Relaxed surfaces of SbB3O6 (C2)

Miller indices refer to the conventional cell with roughly a = 7.1 Å, b = 4.8 Å, c = 6.4 Å, beta = 105.8°. A slab's termination, or an adsorbate's site, needn't be the most stable one. Unless it was free, the lattice is the bulk crystal's, which may come from another functional.

A (20-1) slab (24 B, 48 O and 8 Sb atoms), relaxed in r2SCAN+rVV10:
80
Lattice="4.8479 0 0 0 12.8404 0 0 0 28.0381" pbc="T T F"
O 4.085 6.141 7.131
O 3.911 8.521 7.1
B 4.563 7.355 7.453
O 4.499 3.383 7.728
O 2.391 10.162 7.797
B 3.139 9.06 8.09
O 0.83 7.518 8.288
O 3.598 1.247 8.372
B 4.592 2.245 8.459
Sb 3.514 4.873 8.554
Sb 1.118 11.095 8.901
O 0.711 2.081 9.421
O 3.25 8.522 9.35
B 3.292 0.551 9.502
B 0.805 6.838 9.472
O 2.489 12.296 9.595
O 0.086 5.717 9.724
O 1.554 7.302 10.548
B 2.444 8.489 10.516
O 1.497 9.75 10.496
O 3.921 0.886 10.704
B 0.033 2.125 10.681
O 3.985 3.284 10.684
O 4.831 11.26 11.271
O 2.395 4.777 11.38
B 0.697 10.15 11.601
B 3.171 3.704 11.706
O 3.24 8.582 11.7
O 0.923 2.098 11.793
Sb 1.023 5.791 12.294
Sb 3.453 12.295 12.285
O 0.811 9.532 12.771
O 3.279 3.14 12.937
B 3.12 7.982 12.905
B 0.747 1.545 13
O 2.352 6.909 13.233
O 4.794 0.476 13.3
O 3.929 8.382 13.978
B 4.845 9.57 13.966
O 3.952 10.795 13.951
O 1.528 1.947 14.087
B 2.421 3.172 14.072
O 1.505 4.36 14.061
O 2.37 12.267 14.738
O 4.776 5.833 14.805
B 3.171 11.197 15.038
B 0.696 4.761 15.133
O 0.855 9.602 15.101
O 3.235 3.211 15.267
Sb 3.447 6.952 15.744
Sb 1.029 0.448 15.754
O 3.347 10.644 16.245
O 0.816 4.16 16.338
B 0.747 9.039 16.332
B 3.121 2.592 16.437
O 4.819 7.966 16.659
O 2.407 1.482 16.767
O 1.497 11.856 17.335
O 1.561 9.458 17.354
B 2.457 10.618 17.357
O 3.921 2.992 17.542
B 0.02 4.253 17.522
O 3.978 5.44 17.49
O 2.51 7.026 18.314
O 0.066 0.447 18.443
B 0.868 12.191 18.536
B 3.229 5.905 18.566
O 3.135 10.661 18.617
O 0.826 4.22 18.688
Sb 3.542 1.648 19.137
Sb 1.09 7.869 19.484
B 2.168 10.498 19.579
O 1.174 11.496 19.666
O 3.254 5.224 19.75
B 0.715 3.683 19.948
O 4.815 2.581 20.241
O 2.076 9.359 20.311
B 2.139 5.388 20.585
O 1.487 4.222 20.938
O 1.661 6.601 20.907

A (20-1) slab (12 B, 24 O and 4 Sb atoms), relaxed in r2SCAN+rVV10 with the first 15 atoms held:
40
Lattice="4.8479 0 0 -2.4239 6.4202 0 0 0 27.2695" pbc="T T F"
O 0.818 2.153 10.983
Sb 1.007 5.844 11.534
O 3.242 3.115 12.084
B 0.704 1.561 12.182
O -0.054 0.47 12.494
O 1.502 4.366 13.239
O 1.502 1.957 13.262
B 2.404 3.161 13.25
O -0.054 5.852 14.007
B 0.704 4.762 14.319
O 3.242 3.207 14.417
Sb 1.007 0.478 14.967
O 0.818 4.169 15.517
B 3.127 2.614 15.615
O 2.37 1.524 15.927
O -0.496 3.38 6.997
O 3.784 1.103 7.432
B -0.21 2.196 7.599
Sb -1.341 4.685 8.227
B 3.43 0.443 8.582
O 0.755 2.123 8.584
O 0.277 5.718 8.604
O 3.933 0.906 9.791
B 0.039 2.066 9.831
O -0.905 3.341 9.8
O 2.438 4.841 10.533
B 3.144 3.737 10.924
O -0.918 5.477 16.578
O -0.959 3.058 16.658
B -0.056 4.194 16.696
O -0.123 0.504 17.314
B -1.725 5.898 17.648
O 0.736 4.237 17.857
Sb 3.476 1.439 18.655
O -1.618 5.297 18.849
B 0.744 3.588 19.074
O 0.074 2.465 19.399
B 2.094 5.318 19.673
O 3.871 0.029 19.976
O 1.6 4.086 20.026

A (111) slab (12 B, 24 O and 4 Sb atoms), relaxed in r2SCAN+rVV10 with the first 18 atoms held:
40
Lattice="4.3331 0 0 1.2961 7.9001 0 0 0 25.9093" pbc="T T F"
O 2.439 6.427 11.085
Sb 2.833 1.946 11.266
B 1.57 7.422 11.315
O 4.61 2.784 11.373
B 0.719 4.052 11.608
O 2.118 4.112 11.632
O 4.311 5.168 11.69
B 2.906 5.36 11.927
O 4.201 0 12.525
O 2.685 5.666 13.384
O 4.061 3.897 14.207
B 3.191 4.892 14.436
Sb 1.417 7.316 14.388
O 1.898 0.254 14.495
B 2.34 1.522 14.73
O 3.739 1.582 14.754
O 1.599 2.638 14.812
B 4.527 2.83 15.049
O 2.532 2.882 7.109
O 3.96 1.137 7.982
B 3.052 2.089 8.093
O 3.082 5.322 8.21
Sb 1.546 4.182 8.274
B 3.518 6.62 8.455
O 4.891 6.704 8.463
O 2.743 7.709 8.61
B 0.032 0.001 8.774
O 2.61 2.614 9.371
O 4.11 0.319 10.273
O 2.843 5.367 15.668
O 4.277 3.165 16.465
O 1.183 1.432 17.448
B 4.634 2.452 17.645
Sb 3.022 4.504 17.584
O 2.98 0.101 17.934
B 1.619 0.233 17.869
O 4.625 5.617 17.913
B 5.05 6.878 17.991
O 2.1 7.054 18.109
O 4.123 2.996 18.724

A (11-1) slab (9 B, 18 O and 3 Sb atoms), relaxed in r2SCAN+rVV10 with the first 10 atoms held:
30
Lattice="4.3331 0 0 0.2053 6.8595 0 0 0 24.3047" pbc="T T F"
B 1.61 1.802 10.736
O 3.014 1.506 10.812
O 1.389 3.254 11.06
O 0.822 1.017 11.749
B 3.756 0.97 11.794
B 1.895 3.892 12.2
O 1.489 5.192 12.266
O 3.314 0.23 12.851
O 2.764 3.271 13.011
Sb 1.742 6.645 13.569
O 1.531 6.535 7.156
B 0.051 0.06 7.487
O 4.036 1.36 7.559
O 3.709 5.932 7.889
B 2.327 5.928 8.067
B 0.241 2.102 8.596
O 4.158 3.385 8.672
O 1.916 5.262 9.173
O 1.135 1.497 9.424
Sb 0.175 4.754 9.973
B 3.167 3.652 14.335
O 0.246 3.395 14.461
O 2.836 5.029 14.707
O 2.371 2.671 15.251
B 0.962 2.718 15.351
O 2.873 0.003 16.128
B 3.135 5.445 16.11
O 0.543 1.939 16.386
Sb 2.992 1.764 17.038
O 3.385 4.542 17.002
